Relaxed structures from a DFT study of SiH3(NiPr2) adsorbed on bare Rh(111)

They can include metastable forms and reference structures, such as a clean host or a free molecule. Learned potentials proposed many of the starting structures, and made any amorphous part.

A slab (C6H17NRh64Si), relaxed in r2SCAN+rVV10 with the first 32 atoms held:
89
Lattice="10.7142 0 0 -5.3571 9.2788 0 0 0 27" pbc="T T F"
Rh 0 1.546 5
Rh 2.679 1.546 5
Rh 5.357 1.546 5
Rh 8.036 1.546 5
Rh -1.339 3.866 5
Rh 1.339 3.866 5
Rh 4.018 3.866 5
Rh 6.696 3.866 5
Rh -2.679 6.186 5
Rh 0 6.186 5
Rh 2.679 6.186 5
Rh 5.357 6.186 5
Rh -4.018 8.506 5
Rh -1.339 8.506 5
Rh 1.339 8.506 5
Rh 4.018 8.506 5
Rh 1.339 0.773 7.187
Rh 4.018 0.773 7.187
Rh 6.696 0.773 7.187
Rh 9.375 0.773 7.187
Rh 0 3.093 7.187
Rh 2.679 3.093 7.187
Rh 5.357 3.093 7.187
Rh 8.036 3.093 7.187
Rh -1.339 5.413 7.187
Rh 1.339 5.413 7.187
Rh 4.018 5.413 7.187
Rh 6.696 5.413 7.187
Rh -2.679 7.732 7.187
Rh 0 7.732 7.187
Rh 2.679 7.732 7.187
Rh 5.357 7.732 7.187
Rh 2.673 0.003 9.334
Rh 5.351 0.003 9.335
Rh 8.031 0.003 9.335
Rh 10.709 0.006 9.34
Rh 1.333 2.322 9.339
Rh 4.012 2.323 9.334
Rh 6.692 2.323 9.335
Rh 9.371 2.324 9.343
Rh -0.005 4.642 9.338
Rh 2.675 4.643 9.336
Rh 5.351 4.642 9.337
Rh 8.033 4.641 9.339
Rh -1.345 6.962 9.333
Rh 1.334 6.962 9.334
Rh 4.012 6.961 9.337
Rh 6.691 6.962 9.333
Rh -0.005 1.543 11.51
Rh 2.68 1.544 11.484
Rh 5.351 1.55 11.489
Rh 8.02 1.547 11.486
Rh -1.353 3.879 11.509
Rh 1.337 3.873 11.487
Rh 4.014 3.87 11.496
Rh 6.685 3.87 11.49
Rh -2.69 6.197 11.488
Rh -0.01 6.201 11.483
Rh 2.67 6.197 11.497
Rh 5.351 6.192 11.491
Rh -4.022 8.504 11.488
Rh -1.347 8.511 11.492
Rh 1.33 8.514 11.489
Rh 4.007 8.508 11.489
H 0.471 1.851 13.68
H -0.813 4.203 13.698
H 1.339 3.855 13.773
H 3.795 3.936 13.959
H 2.485 6.05 13.982
H 9.709 1.133 14.373
H 8.508 3.351 14.404
C -0.067 1.635 14.625
C -1.27 3.862 14.647
H 3.147 2.448 14.681
H 0.843 6.098 14.655
C 3.184 3.535 14.783
C 1.787 4.144 14.75
C 1.837 5.667 14.786
H 0.564 0.945 15.189
H -1.496 4.759 15.226
C -0.321 2.931 15.397
H 3.706 3.785 15.712
H 2.248 6.018 15.736
N 0.917 3.604 15.802
H -0.829 2.65 16.328
Si 1.465 3.415 17.424
H 2.202 2.146 17.698
H 2.377 4.532 17.773
H 0.269 3.433 18.302

A slab (C6H17NRh64Si), relaxed in r2SCAN+rVV10 with the first 32 atoms held:
89
Lattice="10.7142 0 0 -5.3571 9.2788 0 0 0 27" pbc="T T F"
Rh 0 1.546 5
Rh 2.679 1.546 5
Rh 5.357 1.546 5
Rh 8.036 1.546 5
Rh -1.339 3.866 5
Rh 1.339 3.866 5
Rh 4.018 3.866 5
Rh 6.696 3.866 5
Rh -2.679 6.186 5
Rh 0 6.186 5
Rh 2.679 6.186 5
Rh 5.357 6.186 5
Rh -4.018 8.506 5
Rh -1.339 8.506 5
Rh 1.339 8.506 5
Rh 4.018 8.506 5
Rh 1.339 0.773 7.187
Rh 4.018 0.773 7.187
Rh 6.696 0.773 7.187
Rh 9.375 0.773 7.187
Rh 0 3.093 7.187
Rh 2.679 3.093 7.187
Rh 5.357 3.093 7.187
Rh 8.036 3.093 7.187
Rh -1.339 5.413 7.187
Rh 1.339 5.413 7.187
Rh 4.018 5.413 7.187
Rh 6.696 5.413 7.187
Rh -2.679 7.732 7.187
Rh 0 7.732 7.187
Rh 2.679 7.732 7.187
Rh 5.357 7.732 7.187
Rh 1.336 2.332 9.337
Rh 4.019 2.324 9.334
Rh 6.693 2.318 9.342
Rh 9.366 2.324 9.333
Rh -2.679 4.643 9.342
Rh 0.005 4.644 9.339
Rh 2.669 4.646 9.337
Rh 5.352 4.642 9.338
Rh -1.334 6.964 9.34
Rh 4.006 6.964 9.34
Rh 6.693 6.955 9.335
Rh -2.67 9.274 9.337
Rh 0 9.273 9.343
Rh 2.674 9.272 9.345
Rh 5.343 9.275 9.337
Rh 1.335 6.963 9.363
Rh -0.005 1.548 11.481
Rh 2.663 1.549 11.485
Rh 5.314 1.579 11.517
Rh 8.057 1.572 11.514
Rh -1.349 3.835 11.516
Rh 1.332 3.832 11.496
Rh 4.017 3.838 11.516
Rh 6.688 3.871 11.494
Rh -2.725 6.207 11.516
Rh 5.381 6.2 11.514
Rh -4.029 8.517 11.484
Rh -1.388 8.533 11.497
Rh 4.043 8.527 11.496
Rh -0.049 6.166 11.57
Rh 2.71 6.163 11.575
Rh 1.328 8.556 11.594
H 6.682 0.808 12.52
H -1.373 5.407 12.52
H 4.013 5.415 12.534
Si 1.332 6.968 13.206
H 1.429 4.769 14.507
H -0.047 9.185 14.681
H 2.545 9.274 14.74
N 1.33 6.799 14.882
C 1.387 5.413 15.397
H -0.759 5.191 15.528
H 3.539 5.386 15.589
C -0.02 8.714 15.669
C 2.504 8.804 15.727
C 1.269 7.915 15.843
H -0.894 8.068 15.758
H 3.417 8.221 15.861
C 0.119 5.05 16.16
C 2.66 5.166 16.197
H 5.27 0.226 16.419
H 7.836 0.319 16.477
H 0.157 4.004 16.471
H 2.708 4.121 16.509
H 1.261 7.463 16.839
H 0.002 5.66 17.059
H 2.694 5.785 17.096

A slab (C6H17NRh64Si), relaxed in r2SCAN+rVV10 with the first 32 atoms held:
89
Lattice="10.7142 0 0 -5.3571 9.2788 0 0 0 27" pbc="T T F"
Rh 0 1.546 5
Rh 2.679 1.546 5
Rh 5.357 1.546 5
Rh 8.036 1.546 5
Rh -1.339 3.866 5
Rh 1.339 3.866 5
Rh 4.018 3.866 5
Rh 6.696 3.866 5
Rh -2.679 6.186 5
Rh 0 6.186 5
Rh 2.679 6.186 5
Rh 5.357 6.186 5
Rh -4.018 8.506 5
Rh -1.339 8.506 5
Rh 1.339 8.506 5
Rh 4.018 8.506 5
Rh 1.339 0.773 7.187
Rh 4.018 0.773 7.187
Rh 6.696 0.773 7.187
Rh 9.375 0.773 7.187
Rh 0 3.093 7.187
Rh 2.679 3.093 7.187
Rh 5.357 3.093 7.187
Rh 8.036 3.093 7.187
Rh -1.339 5.413 7.187
Rh 1.339 5.413 7.187
Rh 4.018 5.413 7.187
Rh 6.696 5.413 7.187
Rh -2.679 7.732 7.187
Rh 0 7.732 7.187
Rh 2.679 7.732 7.187
Rh 5.357 7.732 7.187
Rh -1.343 2.332 9.337
Rh 1.341 2.324 9.334
Rh 4.014 2.318 9.342
Rh 6.688 2.324 9.333
Rh -2.674 4.645 9.34
Rh -0.01 4.645 9.336
Rh 2.674 4.642 9.337
Rh 5.356 4.643 9.342
Rh -4.012 6.963 9.341
Rh 1.327 6.964 9.339
Rh 4.015 6.955 9.335
Rh -5.348 9.274 9.337
Rh -2.679 9.273 9.342
Rh -0.005 9.272 9.345
Rh 2.665 9.275 9.337
Rh -1.344 6.963 9.362
Rh -0.016 1.549 11.485
Rh 8.031 1.548 11.481
Rh 2.635 1.578 11.517
Rh 5.379 1.573 11.514
Rh -1.346 3.831 11.496
Rh 1.338 3.838 11.515
Rh 6.686 3.834 11.516
Rh 4.009 3.871 11.494
Rh 2.703 6.2 11.513
Rh 5.311 6.207 11.516
Rh -4.066 8.533 11.497
Rh 1.365 8.527 11.496
Rh 4.008 8.517 11.484
Rh -2.727 6.166 11.572
Rh 0.033 6.163 11.571
Rh -1.35 8.556 11.592
H 4.002 0.809 12.518
H 1.336 5.414 12.533
H 6.664 5.408 12.521
Si -1.342 6.969 13.203
H -1.197 4.778 14.5
H -2.652 9.211 14.695
H -0.06 9.264 14.696
N -1.313 6.806 14.879
C -1.204 5.423 15.392
H 0.956 5.434 15.469
H 7.379 5.161 15.636
C -2.607 8.748 15.686
C -0.081 8.794 15.684
C -1.33 7.928 15.835
H -3.491 8.119 15.804
H 0.825 8.196 15.793
C 0.114 5.203 16.124
C -2.422 5.035 16.22
H 2.717 0.269 16.43
H 5.286 0.31 16.433
H 0.198 4.161 16.439
H 8.366 3.989 16.525
H -1.321 7.481 16.833
H 0.183 5.829 17.017
H -2.502 5.641 17.126

A slab (C6H17NRh64Si), relaxed in rev-vdW-DF2 with the first 32 atoms held:
89
Lattice="10.7806 0 0 -5.3903 9.3363 0 0 0 27.1674" pbc="T T F"
Rh 0 1.556 5.031
Rh 2.696 1.556 5.031
Rh 5.39 1.556 5.031
Rh 8.086 1.556 5.031
Rh -1.347 3.89 5.031
Rh 1.347 3.89 5.031
Rh 4.043 3.89 5.031
Rh 6.737 3.89 5.031
Rh -2.696 6.224 5.031
Rh 0 6.224 5.031
Rh 2.696 6.224 5.031
Rh 5.39 6.224 5.031
Rh -4.043 8.559 5.031
Rh -1.347 8.559 5.031
Rh 1.347 8.559 5.031
Rh 4.043 8.559 5.031
Rh 1.347 0.778 7.232
Rh 4.043 0.778 7.232
Rh 6.737 0.778 7.232
Rh 9.433 0.778 7.232
Rh 0 3.112 7.232
Rh 2.696 3.112 7.232
Rh 5.39 3.112 7.232
Rh 8.086 3.112 7.232
Rh -1.347 5.447 7.232
Rh 1.347 5.447 7.232
Rh 4.043 5.447 7.232
Rh 6.738 5.447 7.232
Rh -2.696 7.78 7.232
Rh 0 7.78 7.232
Rh 2.696 7.78 7.232
Rh 5.39 7.78 7.232
Rh 2.689 0.003 9.395
Rh 5.384 0.003 9.397
Rh 8.08 0.003 9.396
Rh 10.774 0.004 9.398
Rh 1.341 2.337 9.398
Rh 4.037 2.338 9.396
Rh 6.732 2.338 9.396
Rh 9.428 2.338 9.4
Rh -0.006 4.671 9.397
Rh 2.691 4.672 9.398
Rh 5.384 4.671 9.398
Rh 8.081 4.671 9.398
Rh -1.354 7.006 9.395
Rh 1.342 7.006 9.395
Rh 4.036 7.005 9.399
Rh 6.731 7.005 9.396
Rh -0.005 1.556 11.574
Rh 2.692 1.555 11.557
Rh 5.384 1.559 11.562
Rh 8.073 1.559 11.561
Rh -1.358 3.9 11.572
Rh 1.34 3.894 11.56
Rh 4.038 3.894 11.57
Rh 6.73 3.894 11.564
Rh -2.705 6.232 11.562
Rh -0.011 6.235 11.557
Rh 2.686 6.235 11.569
Rh 5.385 6.231 11.564
Rh -4.048 8.559 11.562
Rh -1.356 8.563 11.565
Rh 1.339 8.566 11.563
Rh 4.033 8.563 11.563
H 0.471 1.859 13.908
H 1.37 3.891 13.959
H 3.832 3.994 14.013
H -0.827 4.174 13.964
H 2.467 6.112 14.067
H 9.862 1.116 14.745
H 3.248 2.511 14.828
H 8.619 3.344 14.801
C 0.029 1.653 14.909
C 3.272 3.609 14.893
C 1.86 4.198 14.917
C 1.887 5.728 14.933
H 0.871 6.145 14.872
C -1.208 3.869 14.963
H 0.726 0.988 15.44
H -1.399 4.787 15.537
C -0.205 2.959 15.68
H 3.849 3.901 15.786
H 2.369 6.105 15.849
N 1.048 3.655 16.018
H -0.663 2.682 16.648
Si 1.657 3.52 17.636
H 2.388 2.242 17.927
H 2.6 4.644 17.902
H 0.487 3.589 18.558

A slab (C6H17NRh64Si), relaxed in vdW-DF2 with the first 32 atoms held:
89
Lattice="11.1738 0 0 -5.5869 9.6768 0 0 0 28.1583" pbc="T T F"
Rh 0 1.612 5.215
Rh 2.794 1.612 5.215
Rh 5.587 1.612 5.215
Rh 8.381 1.612 5.215
Rh -1.396 4.032 5.215
Rh 1.396 4.032 5.215
Rh 4.19 4.032 5.215
Rh 6.983 4.032 5.215
Rh -2.794 6.451 5.215
Rh 0 6.451 5.215
Rh 2.794 6.451 5.215
Rh 5.587 6.451 5.215
Rh -4.19 8.871 5.215
Rh -1.396 8.871 5.215
Rh 1.396 8.871 5.215
Rh 4.19 8.871 5.215
Rh 1.396 0.806 7.495
Rh 4.19 0.806 7.495
Rh 6.983 0.806 7.495
Rh 9.777 0.806 7.495
Rh 0 3.226 7.495
Rh 2.794 3.226 7.495
Rh 5.587 3.226 7.495
Rh 8.381 3.226 7.495
Rh -1.396 5.645 7.495
Rh 1.396 5.645 7.495
Rh 4.19 5.645 7.495
Rh 6.983 5.645 7.495
Rh -2.794 8.064 7.495
Rh 0 8.064 7.495
Rh 2.794 8.064 7.495
Rh 5.587 8.064 7.495
Rh 2.788 0.003 9.736
Rh 5.581 0.004 9.737
Rh 8.375 0.004 9.737
Rh 11.168 0.004 9.737
Rh 1.391 2.422 9.735
Rh 4.185 2.423 9.736
Rh 6.979 2.423 9.737
Rh 9.772 2.423 9.738
Rh -0.006 4.842 9.735
Rh 2.79 4.843 9.736
Rh 5.582 4.842 9.738
Rh 8.375 4.842 9.736
Rh -1.403 7.261 9.736
Rh 1.392 7.262 9.736
Rh 4.185 7.261 9.738
Rh 6.978 7.261 9.736
Rh -0.006 1.615 11.987
Rh 2.789 1.615 11.981
Rh 5.58 1.617 11.985
Rh 8.371 1.617 11.985
Rh -1.406 4.041 11.987
Rh 1.389 4.037 11.976
Rh 4.185 4.036 11.988
Rh 6.976 4.037 11.986
Rh -2.802 6.458 11.985
Rh -0.009 6.461 11.98
Rh 2.785 6.46 11.989
Rh 5.58 6.457 11.986
Rh -4.197 8.874 11.985
Rh -1.405 8.876 11.986
Rh 1.389 8.877 11.985
Rh 4.182 8.876 11.986
H 0.48 1.987 14.711
H -0.831 4.347 14.714
H 3.867 4.023 14.822
H 1.402 4.059 14.761
H 2.579 6.234 14.842
H 10.254 1.279 15.52
H 9.006 3.526 15.522
H 3.209 2.596 15.643
H 1.003 6.343 15.65
C 0.023 1.808 15.69
C 3.291 3.684 15.693
C -1.223 4.05 15.693
C 1.893 4.346 15.7
C 1.995 5.889 15.706
H 0.69 1.155 16.258
H -1.425 4.959 16.265
C -0.23 3.136 16.448
H 3.863 3.949 16.588
H 2.49 6.248 16.612
N 1.031 3.845 16.811
H -0.708 2.872 17.399
Si 1.552 3.791 18.475
H 2.567 4.842 18.701
H 2.149 2.489 18.883
H 0.369 4.017 19.338

A slab (C6H17NRh64Si), relaxed in rev-vdW-DF2 with the first 32 atoms held:
89
Lattice="10.7806 0 0 -5.3903 9.3363 0 0 0 27.1674" pbc="T T F"
Rh 0 1.556 5.031
Rh 2.696 1.556 5.031
Rh 5.39 1.556 5.031
Rh 8.086 1.556 5.031
Rh -1.347 3.89 5.031
Rh 1.347 3.89 5.031
Rh 4.043 3.89 5.031
Rh 6.737 3.89 5.031
Rh -2.696 6.224 5.031
Rh 0 6.224 5.031
Rh 2.696 6.224 5.031
Rh 5.39 6.224 5.031
Rh -4.043 8.559 5.031
Rh -1.347 8.559 5.031
Rh 1.347 8.559 5.031
Rh 4.043 8.559 5.031
Rh 1.347 0.778 7.232
Rh 4.043 0.778 7.232
Rh 6.737 0.778 7.232
Rh 9.433 0.778 7.232
Rh 0 3.112 7.232
Rh 2.696 3.112 7.232
Rh 5.39 3.112 7.232
Rh 8.086 3.112 7.232
Rh -1.347 5.447 7.232
Rh 1.347 5.447 7.232
Rh 4.043 5.447 7.232
Rh 6.738 5.447 7.232
Rh -2.696 7.78 7.232
Rh 0 7.78 7.232
Rh 2.696 7.78 7.232
Rh 5.39 7.78 7.232
Rh 1.343 2.345 9.396
Rh 4.042 2.339 9.395
Rh 6.733 2.334 9.402
Rh 9.424 2.339 9.394
Rh -2.698 4.672 9.402
Rh 0.003 4.673 9.4
Rh 2.685 4.674 9.398
Rh 5.385 4.671 9.398
Rh -1.344 7.007 9.401
Rh 1.343 7.006 9.421
Rh 4.03 7.007 9.401
Rh 6.733 7 9.395
Rh -2.69 9.333 9.396
Rh -0.002 9.332 9.404
Rh 2.689 9.33 9.406
Rh 5.377 9.334 9.396
Rh -0.005 1.558 11.554
Rh 2.68 1.559 11.558
Rh 5.347 1.587 11.589
Rh 8.106 1.581 11.585
Rh -1.357 3.86 11.588
Rh 1.341 3.856 11.569
Rh 4.041 3.863 11.588
Rh 6.73 3.895 11.567
Rh -2.741 6.245 11.588
Rh -0.049 6.205 11.636
Rh 2.727 6.202 11.642
Rh 5.414 6.238 11.586
Rh -4.053 8.569 11.557
Rh -1.396 8.585 11.57
Rh 4.068 8.579 11.568
Rh 1.335 8.609 11.662
H 6.723 0.814 12.601
H -1.384 5.438 12.6
H 4.039 5.449 12.614
Si 1.345 7.012 13.29
H 1.638 4.81 14.569
H -0.22 9.11 14.771
H 7.763 0.075 14.893
N 1.353 6.827 14.976
C 1.536 5.44 15.475
H -0.592 5.017 15.6
H 3.695 5.607 15.666
H -0.998 7.9 15.821
C -0.171 8.622 15.758
C 2.345 8.918 15.877
C 1.18 7.926 15.95
H 3.307 8.408 16.029
C 0.304 4.946 16.234
C 2.832 5.296 16.273
H 5.071 0.062 16.524
H 0.439 3.894 16.525
H 7.626 0.363 16.645
H 2.977 4.247 16.569
H 1.187 7.459 16.949
H 0.13 5.529 17.152
H 2.813 5.904 17.191

A slab (C6H17NRh64Si), relaxed in vdW-DF2 with the first 32 atoms held:
89
Lattice="11.1738 0 0 -5.5869 9.6768 0 0 0 28.1583" pbc="T T F"
Rh 0 1.612 5.215
Rh 2.794 1.612 5.215
Rh 5.587 1.612 5.215
Rh 8.381 1.612 5.215
Rh -1.396 4.032 5.215
Rh 1.396 4.032 5.215
Rh 4.19 4.032 5.215
Rh 6.983 4.032 5.215
Rh -2.794 6.451 5.215
Rh 0 6.451 5.215
Rh 2.794 6.451 5.215
Rh 5.587 6.451 5.215
Rh -4.19 8.871 5.215
Rh -1.396 8.871 5.215
Rh 1.396 8.871 5.215
Rh 4.19 8.871 5.215
Rh 1.396 0.806 7.495
Rh 4.19 0.806 7.495
Rh 6.983 0.806 7.495
Rh 9.777 0.806 7.495
Rh 0 3.226 7.495
Rh 2.794 3.226 7.495
Rh 5.587 3.226 7.495
Rh 8.381 3.226 7.495
Rh -1.396 5.645 7.495
Rh 1.396 5.645 7.495
Rh 4.19 5.645 7.495
Rh 6.983 5.645 7.495
Rh -2.794 8.064 7.495
Rh 0 8.064 7.495
Rh 2.794 8.064 7.495
Rh 5.587 8.064 7.495
Rh 1.391 2.431 9.733
Rh 4.19 2.424 9.735
Rh 6.978 2.417 9.741
Rh 9.766 2.424 9.733
Rh -2.796 4.843 9.742
Rh 0.004 4.846 9.739
Rh 2.781 4.849 9.738
Rh 5.579 4.842 9.737
Rh -1.391 7.262 9.741
Rh 4.173 7.262 9.741
Rh 6.978 7.254 9.735
Rh -2.787 9.674 9.732
Rh 0 9.671 9.745
Rh 2.785 9.669 9.745
Rh 5.571 9.675 9.733
Rh 1.391 7.263 9.77
Rh -0.007 1.615 11.973
Rh 2.776 1.615 11.976
Rh 5.534 1.648 12.019
Rh 8.41 1.641 12.011
Rh -1.404 3.993 12.015
Rh 1.389 3.989 11.981
Rh 4.188 3.998 12.014
Rh 6.973 4.038 11.983
Rh -2.847 6.479 12.018
Rh 5.616 6.469 12.012
Rh -4.202 8.882 11.976
Rh -1.454 8.902 11.983
Rh 4.221 8.897 11.982
Rh -0.049 6.432 12.079
Rh 2.821 6.429 12.1
Rh 1.384 8.922 12.114
H 6.965 0.861 12.993
H -1.452 5.628 12.988
H 4.194 5.64 13.01
Si 1.382 7.274 13.744
H 1.565 5.055 15.122
H -0.2 9.472 15.255
H 8.015 0.038 15.402
N 1.345 7.106 15.448
C 1.456 5.707 15.996
H -0.695 5.363 16.065
C -0.167 8.968 16.225
H 3.615 5.795 16.279
H -1.002 8.266 16.273
C 1.18 8.237 16.425
C 2.377 9.211 16.37
H 3.318 8.68 16.528
C 0.169 5.273 16.727
C 2.726 5.528 16.854
H 5.284 0.049 17.001
H 0.256 4.229 17.039
H 7.862 0.301 17.144
H 2.818 4.485 17.167
H 1.166 7.78 17.417
H -0.014 5.875 17.621
H 2.697 6.146 17.756
